Relaxed structures from a DFT study of AsH3 adsorbed on bare rutile TiO2(110)

They can include metastable forms and reference structures, such as a clean host or a free molecule. Learned potentials proposed many of the starting structures, and made any amorphous part.

A slab (AsH15O78Ti36), relaxed in r2SCAN+rVV10 with the first 54 atoms held:
130
Lattice="10.9719 0 0 3.3121 10.4601 0 0 0 27" pbc="T T F"
H 0.693 0.504 5
H 3.074 2.247 5
H 5.455 3.991 5
H 7.835 5.734 5
H 10.216 7.477 5
H 12.597 9.221 5
H 6.201 1.511 5.433
O 2.484 1.582 5.391
O 4.865 3.325 5.391
H 8.581 3.255 5.433
H 10.962 4.998 5.433
O 7.245 5.068 5.391
H 2.371 6.741 5.433
O 9.626 6.812 5.391
H 4.751 8.485 5.433
O 12.007 8.555 5.391
H 7.132 10.228 5.433
O 3.415 10.299 5.391
O 6.676 0.872 6.001
O 9.057 2.615 6.001
O 11.438 4.358 6.001
O 2.846 6.102 6.001
O 5.227 7.845 6.001
O 7.608 9.588 6.001
Ti 0 0 7.27
Ti 5.486 0 7.27
O 9.032 0.152 7.27
O 4.321 1.591 7.27
Ti 2.381 1.743 7.27
Ti 7.867 1.743 7.27
O 11.413 1.895 7.27
O 6.701 3.335 7.27
Ti 4.761 3.487 7.27
Ti 10.247 3.487 7.27
O 2.821 3.639 7.27
O 9.082 5.078 7.27
Ti 1.656 5.23 7.27
Ti 7.142 5.23 7.27
O 5.202 5.382 7.27
O 11.463 6.821 7.27
Ti 4.037 6.973 7.27
Ti 9.523 6.973 7.27
O 7.583 7.125 7.27
O 2.871 8.565 7.27
Ti 6.417 8.717 7.27
Ti 11.903 8.717 7.27
O 9.963 8.869 7.27
O 5.252 10.308 7.27
O 6.676 0.872 8.538
O 9.057 2.615 8.538
O 11.438 4.358 8.538
O 2.846 6.102 8.538
O 5.227 7.845 8.538
O 7.608 9.588 8.538
O 2.394 1.722 9.307
O 4.785 3.474 9.303
O 7.164 5.216 9.308
O 9.542 6.958 9.303
O 11.934 8.709 9.307
O 3.334 10.446 9.313
Ti 3.602 2.569 10.445
Ti 10.764 7.813 10.446
Ti 1.216 0.819 10.498
O 2.433 4.178 10.545
Ti 5.992 4.316 10.468
O 4.815 5.92 10.547
Ti 8.377 6.062 10.468
O 7.197 7.664 10.547
O 9.576 9.409 10.545
Ti 13.152 9.56 10.498
O 8.642 0.694 10.555
O 4.74 1.027 10.561
O 11.024 2.438 10.555
O 7.121 2.772 10.564
O 9.502 4.516 10.563
O 11.884 6.258 10.561
O 3.293 7.999 10.572
O 5.675 9.743 10.572
Ti 6.709 0.837 10.683
Ti 9.091 2.579 10.686
Ti 11.471 4.324 10.683
Ti 2.879 6.066 10.682
Ti 5.263 7.806 10.683
Ti 7.642 9.553 10.681
O 2.402 1.748 11.834
O 4.775 3.48 11.842
O 7.157 5.223 11.847
O 9.537 6.967 11.842
O 11.905 8.707 11.833
O 3.326 10.455 11.863
O 6.695 0.852 12.53
O 9.076 2.601 12.531
O 11.461 4.342 12.531
O 2.873 6.069 12.529
O 5.262 7.808 12.528
O 7.641 9.561 12.529
Ti 2.406 1.732 13.622
Ti 4.78 3.474 13.633
Ti 7.163 5.214 13.64
Ti 9.542 6.96 13.633
Ti 11.918 8.698 13.622
Ti 3.333 10.444 13.729
O 2.847 8.564 13.906
O 5.271 10.34 13.906
O 9.063 0.086 13.95
O 4.317 1.62 13.956
Ti 7.882 1.73 14.009
O 11.478 1.854 13.951
O 6.694 3.36 13.963
Ti 10.267 3.476 14.01
O 2.878 3.588 13.972
O 9.071 5.101 13.964
Ti 1.677 5.214 14.013
O 5.256 5.329 13.979
O 11.448 6.842 13.955
Ti 4.059 6.952 14.003
O 7.629 7.067 13.979
Ti 6.444 8.698 14.004
O 10.006 8.808 13.971
Ti 8.819 10.444 14.013
O 6.698 0.855 15.08
O 9.09 2.582 15.078
O 11.458 4.341 15.08
O 2.862 6.098 15.078
O 5.218 7.87 15.077
O 7.618 9.581 15.078
As 3.424 10.319 16.556
H 2.938 9.077 17.249
H 4.758 10.394 17.245
H 10.364 0.857 17.42

A slab (AsH15O78Ti36), relaxed in r2SCAN+rVV10 with the first 54 atoms held:
130
Lattice="10.9719 0 0 3.3121 10.4601 0 0 0 27" pbc="T T F"
H 0.693 0.504 5
H 3.074 2.247 5
H 5.455 3.991 5
H 7.835 5.734 5
H 10.216 7.477 5
H 12.597 9.221 5
H 6.201 1.511 5.433
O 2.484 1.582 5.391
O 4.865 3.325 5.391
H 8.581 3.255 5.433
H 10.962 4.998 5.433
O 7.245 5.068 5.391
H 2.371 6.741 5.433
O 9.626 6.812 5.391
H 4.751 8.485 5.433
O 12.007 8.555 5.391
H 7.132 10.228 5.433
O 3.415 10.299 5.391
O 6.676 0.872 6.001
O 9.057 2.615 6.001
O 11.438 4.358 6.001
O 2.846 6.102 6.001
O 5.227 7.845 6.001
O 7.608 9.588 6.001
Ti 0 0 7.27
Ti 5.486 0 7.27
O 9.032 0.152 7.27
O 4.321 1.591 7.27
Ti 2.381 1.743 7.27
Ti 7.867 1.743 7.27
O 11.413 1.895 7.27
O 6.701 3.335 7.27
Ti 4.761 3.487 7.27
Ti 10.247 3.487 7.27
O 2.821 3.639 7.27
O 9.082 5.078 7.27
Ti 1.656 5.23 7.27
Ti 7.142 5.23 7.27
O 5.202 5.382 7.27
O 11.463 6.821 7.27
Ti 4.037 6.973 7.27
Ti 9.523 6.973 7.27
O 7.583 7.125 7.27
O 2.871 8.565 7.27
Ti 6.417 8.717 7.27
Ti 11.903 8.717 7.27
O 9.963 8.869 7.27
O 5.252 10.308 7.27
O 6.676 0.872 8.538
O 9.057 2.615 8.538
O 11.438 4.358 8.538
O 2.846 6.102 8.538
O 5.227 7.845 8.538
O 7.608 9.588 8.538
O 2.402 1.729 9.313
O 4.774 3.466 9.307
O 7.166 5.218 9.303
O 9.545 6.959 9.308
O 11.923 8.701 9.303
O 3.343 10.452 9.307
Ti 5.981 4.314 10.446
Ti 13.142 9.561 10.445
O 8.645 0.692 10.544
Ti 1.248 0.845 10.498
Ti 3.593 2.567 10.498
O 4.813 5.922 10.545
Ti 8.369 6.064 10.468
O 7.195 7.663 10.547
Ti 10.755 7.808 10.468
O 9.578 9.408 10.547
O 4.742 1.026 10.572
O 11.023 2.437 10.555
O 7.121 2.771 10.561
O 2.432 4.181 10.555
O 9.501 4.515 10.564
O 11.882 6.26 10.564
O 3.292 8.002 10.562
O 5.673 9.743 10.572
Ti 6.708 0.839 10.682
Ti 9.088 2.583 10.683
Ti 11.469 4.325 10.685
Ti 2.878 6.071 10.683
Ti 5.257 7.811 10.682
Ti 7.642 9.553 10.683
O 4.783 3.492 11.833
O 7.156 5.223 11.842
O 9.538 6.966 11.847
O 11.918 8.71 11.842
O 3.314 10.45 11.833
O 2.394 1.738 11.863
O 6.709 0.844 12.528
O 9.075 2.595 12.53
O 11.455 4.344 12.531
O 2.869 6.085 12.53
O 5.253 7.812 12.528
O 7.643 9.551 12.527
Ti 4.786 3.476 13.622
Ti 7.161 5.216 13.633
Ti 9.543 6.958 13.64
Ti 11.923 8.704 13.633
Ti 3.327 10.442 13.622
Ti 2.402 1.727 13.728
O 4.34 1.623 13.905
O 11.444 1.829 13.95
O 2.887 3.597 13.95
O 5.228 10.307 13.905
O 9.075 0.091 13.97
Ti 7.888 1.728 14.013
O 6.698 3.363 13.955
Ti 10.264 3.474 14.009
O 9.076 5.104 13.963
Ti 1.676 5.22 14.009
O 5.259 5.331 13.97
O 11.452 6.844 13.963
Ti 4.058 6.958 14.013
O 7.636 7.072 13.978
O 2.857 8.585 13.955
Ti 6.44 8.695 14.003
O 10.01 8.81 13.979
Ti 8.825 10.442 14.003
O 6.687 0.864 15.078
O 9.079 2.599 15.079
O 11.471 4.325 15.078
O 2.867 6.084 15.079
O 5.243 7.841 15.078
O 7.598 9.613 15.076
As 2.489 1.593 16.556
H 2.005 0.341 17.233
H 3.819 1.665 17.253
H 1.76 2.579 17.427

A slab (AsH15O78Ti36), relaxed in r2SCAN+rVV10 with the first 54 atoms held:
130
Lattice="10.9719 0 0 3.3121 10.4601 0 0 0 27" pbc="T T F"
H 0.693 0.504 5
H 3.074 2.247 5
H 5.455 3.991 5
H 7.835 5.734 5
H 10.216 7.477 5
H 12.597 9.221 5
H 6.201 1.511 5.433
O 2.484 1.582 5.391
O 4.865 3.325 5.391
H 8.581 3.255 5.433
H 10.962 4.998 5.433
O 7.245 5.068 5.391
H 2.371 6.741 5.433
O 9.626 6.812 5.391
H 4.751 8.485 5.433
O 12.007 8.555 5.391
H 7.132 10.228 5.433
O 3.415 10.299 5.391
O 6.676 0.872 6.001
O 9.057 2.615 6.001
O 11.438 4.358 6.001
O 2.846 6.102 6.001
O 5.227 7.845 6.001
O 7.608 9.588 6.001
Ti 0 0 7.27
Ti 5.486 0 7.27
O 9.032 0.152 7.27
O 4.321 1.591 7.27
Ti 2.381 1.743 7.27
Ti 7.867 1.743 7.27
O 11.413 1.895 7.27
O 6.701 3.335 7.27
Ti 4.761 3.487 7.27
Ti 10.247 3.487 7.27
O 2.821 3.639 7.27
O 9.082 5.078 7.27
Ti 1.656 5.23 7.27
Ti 7.142 5.23 7.27
O 5.202 5.382 7.27
O 11.463 6.821 7.27
Ti 4.037 6.973 7.27
Ti 9.523 6.973 7.27
O 7.583 7.125 7.27
O 2.871 8.565 7.27
Ti 6.417 8.717 7.27
Ti 11.903 8.717 7.27
O 9.963 8.869 7.27
O 5.252 10.308 7.27
O 6.676 0.872 8.538
O 9.057 2.615 8.538
O 11.438 4.358 8.538
O 2.846 6.102 8.538
O 5.227 7.845 8.538
O 7.608 9.588 8.538
O 2.4 1.732 9.313
O 4.771 3.469 9.307
O 7.163 5.221 9.303
O 9.542 6.963 9.308
O 11.92 8.705 9.303
O 3.34 10.456 9.307
Ti 5.978 4.318 10.446
Ti 13.14 9.563 10.445
Ti 1.243 0.851 10.498
Ti 3.591 2.57 10.498
Ti 8.367 6.067 10.468
Ti 10.752 7.813 10.468
O 8.644 0.694 10.55
O 4.742 1.029 10.567
O 11.022 2.439 10.561
O 7.12 2.773 10.556
O 2.431 4.183 10.561
O 9.499 4.518 10.558
O 4.813 5.924 10.55
O 11.881 6.263 10.558
O 7.194 7.667 10.553
O 3.291 8.004 10.556
O 9.575 9.41 10.553
O 5.672 9.745 10.567
Ti 6.705 0.843 10.683
Ti 9.084 2.586 10.682
Ti 11.465 4.331 10.683
Ti 2.876 6.074 10.682
Ti 5.256 7.816 10.684
Ti 7.638 9.558 10.685
O 4.788 3.484 11.834
O 7.157 5.223 11.842
O 9.537 6.966 11.847
O 11.919 8.709 11.842
O 3.319 10.443 11.834
O 2.398 1.732 11.863
O 6.699 0.856 12.531
O 9.065 2.607 12.529
O 11.444 4.361 12.527
O 2.862 6.099 12.529
O 5.245 7.826 12.531
O 7.631 9.568 12.531
Ti 4.782 3.483 13.622
Ti 7.159 5.221 13.633
Ti 9.538 6.966 13.64
Ti 11.921 8.707 13.633
Ti 3.322 10.45 13.622
Ti 2.397 1.736 13.728
O 4.327 1.632 13.941
O 11.431 1.839 13.914
O 2.882 3.613 13.914
O 5.223 10.324 13.943
O 9.072 0.098 13.964
Ti 7.881 1.734 14.013
O 6.696 3.37 13.962
Ti 10.257 3.48 14.003
O 9.073 5.111 13.971
Ti 1.67 5.227 14.003
O 5.254 5.336 13.964
O 11.446 6.849 13.971
Ti 4.051 6.965 14.014
O 7.631 7.077 13.972
O 2.852 8.59 13.962
Ti 6.434 8.702 14.009
O 10.007 8.817 13.972
Ti 8.818 10.448 14.009
O 6.688 0.866 15.08
O 9.08 2.601 15.078
O 11.48 4.312 15.076
O 2.864 6.083 15.078
O 5.24 7.84 15.08
O 7.608 9.599 15.078
As 2.308 1.835 16.559
H 0.971 1.712 17.237
H 2.749 3.083 17.271
H 3.05 0.849 17.418

A slab (AsH15O78Ti36), relaxed in r2SCAN+rVV10 with the first 54 atoms held:
130
Lattice="10.9719 0 0 3.3121 10.4601 0 0 0 27" pbc="T T F"
H 0.693 0.504 5
H 3.074 2.247 5
H 5.455 3.991 5
H 7.835 5.734 5
H 10.216 7.477 5
H 12.597 9.221 5
H 6.201 1.511 5.433
O 2.484 1.582 5.391
O 4.865 3.325 5.391
H 8.581 3.255 5.433
H 10.962 4.998 5.433
O 7.245 5.068 5.391
H 2.371 6.741 5.433
O 9.626 6.812 5.391
H 4.751 8.485 5.433
O 12.007 8.555 5.391
H 7.132 10.228 5.433
O 3.415 10.299 5.391
O 6.676 0.872 6.001
O 9.057 2.615 6.001
O 11.438 4.358 6.001
O 2.846 6.102 6.001
O 5.227 7.845 6.001
O 7.608 9.588 6.001
Ti 0 0 7.27
Ti 5.486 0 7.27
O 9.032 0.152 7.27
O 4.321 1.591 7.27
Ti 2.381 1.743 7.27
Ti 7.867 1.743 7.27
O 11.413 1.895 7.27
O 6.701 3.335 7.27
Ti 4.761 3.487 7.27
Ti 10.247 3.487 7.27
O 2.821 3.639 7.27
O 9.082 5.078 7.27
Ti 1.656 5.23 7.27
Ti 7.142 5.23 7.27
O 5.202 5.382 7.27
O 11.463 6.821 7.27
Ti 4.037 6.973 7.27
Ti 9.523 6.973 7.27
O 7.583 7.125 7.27
O 2.871 8.565 7.27
Ti 6.417 8.717 7.27
Ti 11.903 8.717 7.27
O 9.963 8.869 7.27
O 5.252 10.308 7.27
O 6.676 0.872 8.538
O 9.057 2.615 8.538
O 11.438 4.358 8.538
O 2.846 6.102 8.538
O 5.227 7.845 8.538
O 7.608 9.588 8.538
O 2.402 1.734 9.303
O 4.78 3.476 9.308
O 7.159 5.218 9.303
O 9.551 6.969 9.307
O 11.923 8.706 9.313
O 3.322 10.443 9.307
Ti 1.217 0.831 10.446
Ti 8.379 6.076 10.445
Ti 3.606 2.58 10.468
Ti 5.991 4.326 10.468
Ti 10.767 7.824 10.498
Ti 13.114 9.543 10.498
O 8.642 0.696 10.561
O 4.737 1.031 10.558
O 11.023 2.437 10.55
O 7.12 2.776 10.558
O 2.433 4.179 10.553
O 9.502 4.517 10.556
O 4.814 5.923 10.553
O 11.883 6.258 10.567
O 7.194 7.668 10.55
O 3.292 8.002 10.567
O 9.573 9.412 10.561
O 5.67 9.746 10.556
Ti 6.704 0.844 10.683
Ti 9.086 2.588 10.682
Ti 11.466 4.329 10.683
Ti 2.876 6.071 10.685
Ti 5.256 7.816 10.683
Ti 7.635 9.559 10.682
O 2.396 1.736 11.842
O 4.776 3.48 11.847
O 7.157 5.223 11.842
O 9.53 6.956 11.833
O 3.339 10.458 11.834
O 11.921 8.706 11.863
O 6.682 0.874 12.527
O 9.072 2.612 12.529
O 11.456 4.339 12.531
O 2.869 6.081 12.53
O 5.25 7.829 12.531
O 7.616 9.58 12.528
Ti 2.397 1.734 13.633
Ti 4.776 3.479 13.64
Ti 7.159 5.221 13.633
Ti 9.532 6.963 13.622
Ti 3.332 10.457 13.622
Ti 11.919 8.708 13.728
O 9.092 0.126 13.914
O 11.433 6.836 13.942
O 2.878 8.606 13.941
O 9.982 8.812 13.914
O 4.311 1.624 13.97
Ti 7.882 1.741 14.004
O 11.464 1.849 13.964
O 6.685 3.362 13.97
Ti 10.263 3.479 14.013
O 2.869 3.59 13.972
O 9.062 5.103 13.962
Ti 1.673 5.216 14.008
O 5.246 5.33 13.972
Ti 4.058 6.962 14.008
O 7.623 7.071 13.964
Ti 6.433 8.709 14.013
O 5.246 10.343 13.962
Ti 8.809 10.454 14.003
O 6.719 0.825 15.076
O 9.075 2.597 15.078
O 11.451 4.354 15.079
O 2.847 6.113 15.077
O 5.239 7.839 15.079
O 7.631 9.575 15.078
As 11.839 8.815 16.558
H 10.506 8.753 17.25
H 12.339 10.05 17.256
H 12.55 7.807 17.417
